Relaxed structures from a DFT study of Mo(HBr)(NH2)Br3 adsorbed on Mo/N-terminated β-Mo2N(001)

They can include metastable forms and reference structures, such as a clean host or a free molecule. Learned potentials proposed many of the starting structures, and made any amorphous part.

A slab (Br4H3Mo73N37, net moment 0.5 μB), relaxed in rev-vdW-DF2 with the first 72 atoms held:
117
Lattice="12.0037 0 0 -3.0009 9.0027 0 0 0 27.5" pbc="T T F"
Mo 1.511 1.5 6
Mo 7.512 1.5 6
Mo -1.49 4.501 6
Mo 4.511 4.501 6
Mo 1.51 7.502 6
Mo 7.512 7.502 6
N 0.01 0 6.094
N 6.012 0 6.094
N 3.011 3.001 6.094
N 9.013 3.001 6.094
N 0.01 6.002 6.094
N 6.012 6.002 6.094
Mo 4.511 1.5 6.189
Mo 10.513 1.5 6.189
Mo 1.511 4.501 6.189
Mo 7.512 4.501 6.189
Mo -1.49 7.502 6.189
Mo 4.511 7.502 6.189
Mo 3.011 0 7.997
Mo 9.013 0 7.997
Mo 0.01 3.001 7.997
Mo 6.012 3.001 7.997
Mo 3.011 6.002 7.997
Mo 9.013 6.002 7.997
N 1.511 1.5 8.091
N 7.512 1.5 8.091
N -1.49 4.501 8.091
N 4.511 4.501 8.091
N 1.51 7.502 8.091
N 7.512 7.502 8.091
Mo 0.01 0 8.185
Mo 6.012 0 8.185
Mo 3.011 3.001 8.185
Mo 9.013 3.001 8.185
Mo 0.01 6.002 8.185
Mo 6.012 6.002 8.185
Mo 4.511 1.5 9.993
Mo 10.513 1.5 9.993
Mo 1.511 4.501 9.993
Mo 7.512 4.501 9.993
Mo -1.49 7.502 9.993
Mo 4.511 7.502 9.993
N 3.011 0 10.088
N 9.013 0 10.088
N 0.01 3.001 10.088
N 6.012 3.001 10.088
N 3.011 6.002 10.088
N 9.013 6.002 10.088
Mo 1.511 1.5 10.182
Mo 7.512 1.5 10.182
Mo -1.49 4.501 10.182
Mo 4.511 4.501 10.182
Mo 1.51 7.502 10.182
Mo 7.512 7.502 10.182
Mo 0.01 0 11.99
Mo 6.012 0 11.99
Mo 3.011 3.001 11.99
Mo 9.013 3.001 11.99
Mo 0.01 6.002 11.99
Mo 6.012 6.002 11.99
N 4.511 1.5 12.084
N 10.513 1.5 12.084
N 1.511 4.501 12.084
N 7.512 4.501 12.084
N -1.49 7.502 12.084
N 4.511 7.502 12.084
Mo 3.011 0 12.178
Mo 9.013 0 12.178
Mo 0.01 3.001 12.178
Mo 6.012 3.001 12.178
Mo 3.011 6.002 12.178
Mo 9.013 6.002 12.178
N 6.001 0.007 14.049
N 9.024 2.986 14.045
N 6.014 6.002 14.037
N -2.975 8.986 14.049
Mo 7.508 1.529 14.133
N 3.012 3.002 14.054
Mo 10.497 4.492 14.134
N 0.012 5.997 14.052
Mo 1.509 1.505 14.163
Mo 4.54 4.513 14.158
Mo 7.508 4.497 14.23
Mo 1.505 7.505 14.157
Mo 7.508 7.467 14.16
Mo 4.484 1.48 14.25
Mo 10.526 1.482 14.252
Mo 1.507 4.493 14.265
Mo -1.459 7.524 14.25
Mo 4.516 7.516 14.258
Mo 0.023 0.018 16.042
Mo 3.012 0.001 15.965
Mo 9.008 0.004 15.961
Mo 0.016 2.997 15.981
Mo 0.048 6.017 16.05
Mo 2.996 6.007 15.97
Mo 3.014 8.961 16.041
Mo 2.992 2.992 16.051
Mo 6.043 3.039 16.065
Mo 8.97 3.042 16.119
Mo 8.985 5.959 16.072
N 7.502 1.458 16.227
N -1.425 4.495 16.221
Mo 6.084 5.938 16.165
N 4.448 4.53 16.258
N 7.504 7.557 16.264
N 1.523 1.49 16.353
N 1.501 7.52 16.356
Mo 7.547 4.49 18.166
N 6.055 5.985 18.283
Br 9.331 6.33 18.642
Br 9.371 2.64 18.666
Br 5.697 2.729 18.654
H 5.17 5.695 18.714
H 6.345 6.874 18.705
Br 7.502 4.705 21.03
H 6.535 3.662 21.286

A slab (Br4H3Mo73N37, net moment 0.5 μB), relaxed in rev-vdW-DF2 with the first 72 atoms held:
117
Lattice="12.0037 0 0 -3.0009 9.0027 0 0 0 27.5" pbc="T T F"
Mo 1.511 1.5 6
Mo 7.512 1.5 6
Mo -1.49 4.501 6
Mo 4.511 4.501 6
Mo 1.51 7.502 6
Mo 7.512 7.502 6
N 0.01 0 6.094
N 6.012 0 6.094
N 3.011 3.001 6.094
N 9.013 3.001 6.094
N 0.01 6.002 6.094
N 6.012 6.002 6.094
Mo 4.511 1.5 6.189
Mo 10.513 1.5 6.189
Mo 1.511 4.501 6.189
Mo 7.512 4.501 6.189
Mo -1.49 7.502 6.189
Mo 4.511 7.502 6.189
Mo 3.011 0 7.997
Mo 9.013 0 7.997
Mo 0.01 3.001 7.997
Mo 6.012 3.001 7.997
Mo 3.011 6.002 7.997
Mo 9.013 6.002 7.997
N 1.511 1.5 8.091
N 7.512 1.5 8.091
N -1.49 4.501 8.091
N 4.511 4.501 8.091
N 1.51 7.502 8.091
N 7.512 7.502 8.091
Mo 0.01 0 8.185
Mo 6.012 0 8.185
Mo 3.011 3.001 8.185
Mo 9.013 3.001 8.185
Mo 0.01 6.002 8.185
Mo 6.012 6.002 8.185
Mo 4.511 1.5 9.993
Mo 10.513 1.5 9.993
Mo 1.511 4.501 9.993
Mo 7.512 4.501 9.993
Mo -1.49 7.502 9.993
Mo 4.511 7.502 9.993
N 3.011 0 10.088
N 9.013 0 10.088
N 0.01 3.001 10.088
N 6.012 3.001 10.088
N 3.011 6.002 10.088
N 9.013 6.002 10.088
Mo 1.511 1.5 10.182
Mo 7.512 1.5 10.182
Mo -1.49 4.501 10.182
Mo 4.511 4.501 10.182
Mo 1.51 7.502 10.182
Mo 7.512 7.502 10.182
Mo 0.01 0 11.99
Mo 6.012 0 11.99
Mo 3.011 3.001 11.99
Mo 9.013 3.001 11.99
Mo 0.01 6.002 11.99
Mo 6.012 6.002 11.99
N 4.511 1.5 12.084
N 10.513 1.5 12.084
N 1.511 4.501 12.084
N 7.512 4.501 12.084
N -1.49 7.502 12.084
N 4.511 7.502 12.084
Mo 3.011 0 12.178
Mo 9.013 0 12.178
Mo 0.01 3.001 12.178
Mo 6.012 3.001 12.178
Mo 3.011 6.002 12.178
Mo 9.013 6.002 12.178
N 9.007 3.007 14.044
N 0.025 5.992 14.048
N -2.985 8.995 14.045
N 6.012 0.004 14.057
Mo 1.495 1.494 14.121
N 3.013 3.001 14.052
Mo -1.495 4.481 14.127
N 6.002 6.015 14.052
Mo 7.522 1.517 14.154
Mo 10.522 1.509 14.231
Mo 1.54 4.523 14.249
Mo 4.507 4.497 14.161
Mo 1.515 7.499 14.161
Mo 7.523 7.522 14.156
Mo 4.516 1.508 14.267
Mo 7.513 4.523 14.255
Mo -1.491 7.478 14.256
Mo 4.481 7.48 14.254
Mo 3.024 0.007 15.969
Mo 6.008 2.999 15.984
Mo 0.025 6.025 16.041
Mo 3.025 6.014 15.969
Mo 5.992 5.963 16.042
Mo 9.013 6.006 15.969
Mo 9.041 0.041 16.096
Mo 11.939 0.041 16.113
Mo 9.062 2.942 16.113
Mo 0.001 2.982 16.061
Mo 3.039 3.017 16.051
Mo 2.964 8.977 16.052
N 1.568 1.476 16.206
N -1.497 4.549 16.218
N 7.44 1.499 16.257
N 7.492 7.445 16.269
N 4.498 4.507 16.358
N 1.515 7.482 16.36
Mo 10.531 1.524 18.138
N 9.041 0.051 18.226
H 8.145 0.337 18.638
Br 0.364 3.334 18.621
H 6.317 8.156 18.642
Br 8.674 3.319 18.668
Br -2.705 8.661 18.677
Br 10.299 1.478 20.985
H 11.339 0.503 21.227

A slab (Br4H3Mo73N37), relaxed in rev-vdW-DF2 with the first 72 atoms held:
117
Lattice="12.0037 0 0 -3.0009 9.0027 0 0 0 27.5" pbc="T T F"
Mo 1.511 1.5 6
Mo 7.512 1.5 6
Mo -1.49 4.501 6
Mo 4.511 4.501 6
Mo 1.51 7.502 6
Mo 7.512 7.502 6
N 0.01 0 6.094
N 6.012 0 6.094
N 3.011 3.001 6.094
N 9.013 3.001 6.094
N 0.01 6.002 6.094
N 6.012 6.002 6.094
Mo 4.511 1.5 6.189
Mo 10.513 1.5 6.189
Mo 1.511 4.501 6.189
Mo 7.512 4.501 6.189
Mo -1.49 7.502 6.189
Mo 4.511 7.502 6.189
Mo 3.011 0 7.997
Mo 9.013 0 7.997
Mo 0.01 3.001 7.997
Mo 6.012 3.001 7.997
Mo 3.011 6.002 7.997
Mo 9.013 6.002 7.997
N 1.511 1.5 8.091
N 7.512 1.5 8.091
N -1.49 4.501 8.091
N 4.511 4.501 8.091
N 1.51 7.502 8.091
N 7.512 7.502 8.091
Mo 0.01 0 8.185
Mo 6.012 0 8.185
Mo 3.011 3.001 8.185
Mo 9.013 3.001 8.185
Mo 0.01 6.002 8.185
Mo 6.012 6.002 8.185
Mo 4.511 1.5 9.993
Mo 10.513 1.5 9.993
Mo 1.511 4.501 9.993
Mo 7.512 4.501 9.993
Mo -1.49 7.502 9.993
Mo 4.511 7.502 9.993
N 3.011 0 10.088
N 9.013 0 10.088
N 0.01 3.001 10.088
N 6.012 3.001 10.088
N 3.011 6.002 10.088
N 9.013 6.002 10.088
Mo 1.511 1.5 10.182
Mo 7.512 1.5 10.182
Mo -1.49 4.501 10.182
Mo 4.511 4.501 10.182
Mo 1.51 7.502 10.182
Mo 7.512 7.502 10.182
Mo 0.01 0 11.99
Mo 6.012 0 11.99
Mo 3.011 3.001 11.99
Mo 9.013 3.001 11.99
Mo 0.01 6.002 11.99
Mo 6.012 6.002 11.99
N 4.511 1.5 12.084
N 10.513 1.5 12.084
N 1.511 4.501 12.084
N 7.512 4.501 12.084
N -1.49 7.502 12.084
N 4.511 7.502 12.084
Mo 3.011 0 12.178
Mo 9.013 0 12.178
Mo 0.01 3.001 12.178
Mo 6.012 3.001 12.178
Mo 3.011 6.002 12.178
Mo 9.013 6.002 12.178
N -0.001 0.022 14.014
Mo 1.589 7.426 13.962
N 3.018 8.988 14.035
Mo 1.5 1.522 14.119
N 3.015 3.008 14.065
N 9.001 3.014 14.075
N -0.002 6.016 14.053
N 6.015 6.006 14.072
Mo 7.495 1.503 14.171
Mo 4.566 1.565 14.219
Mo 4.525 4.473 14.193
Mo -1.517 4.562 14.191
Mo -1.562 7.487 14.247
Mo 7.538 7.526 14.18
Mo 10.505 1.494 14.281
Mo 1.486 4.52 14.252
Mo 7.507 4.52 14.276
Mo 4.499 7.501 14.262
Mo 0.085 8.912 15.888
Mo 5.946 2.945 16.032
Mo -0.036 3.123 15.982
Mo 2.998 5.977 15.974
Mo 8.951 6.005 15.997
Mo 6.005 8.994 15.975
Mo 6.026 0.106 16.068
Mo 9.015 3.001 16.061
Mo 2.964 3.101 16.123
Mo -0.072 6.014 16.116
Mo 5.976 6.041 16.062
N 1.577 7.455 16.089
Mo 8.973 8.967 16.125
N 7.571 1.517 16.32
N 1.355 1.666 16.259
N 4.557 4.524 16.35
N 10.415 4.553 16.364
N 7.47 7.499 16.359
Mo 2.371 0.744 17.826
Br 1.624 4.168 18.122
N 0.31 0.227 18.221
Br 5.043 1.341 18.28
H -0.196 1.019 18.632
Br -0.445 7.006 18.657
H 9.174 8.412 18.824
H -0.273 8.527 20.84
Br 2.495 0.945 20.982
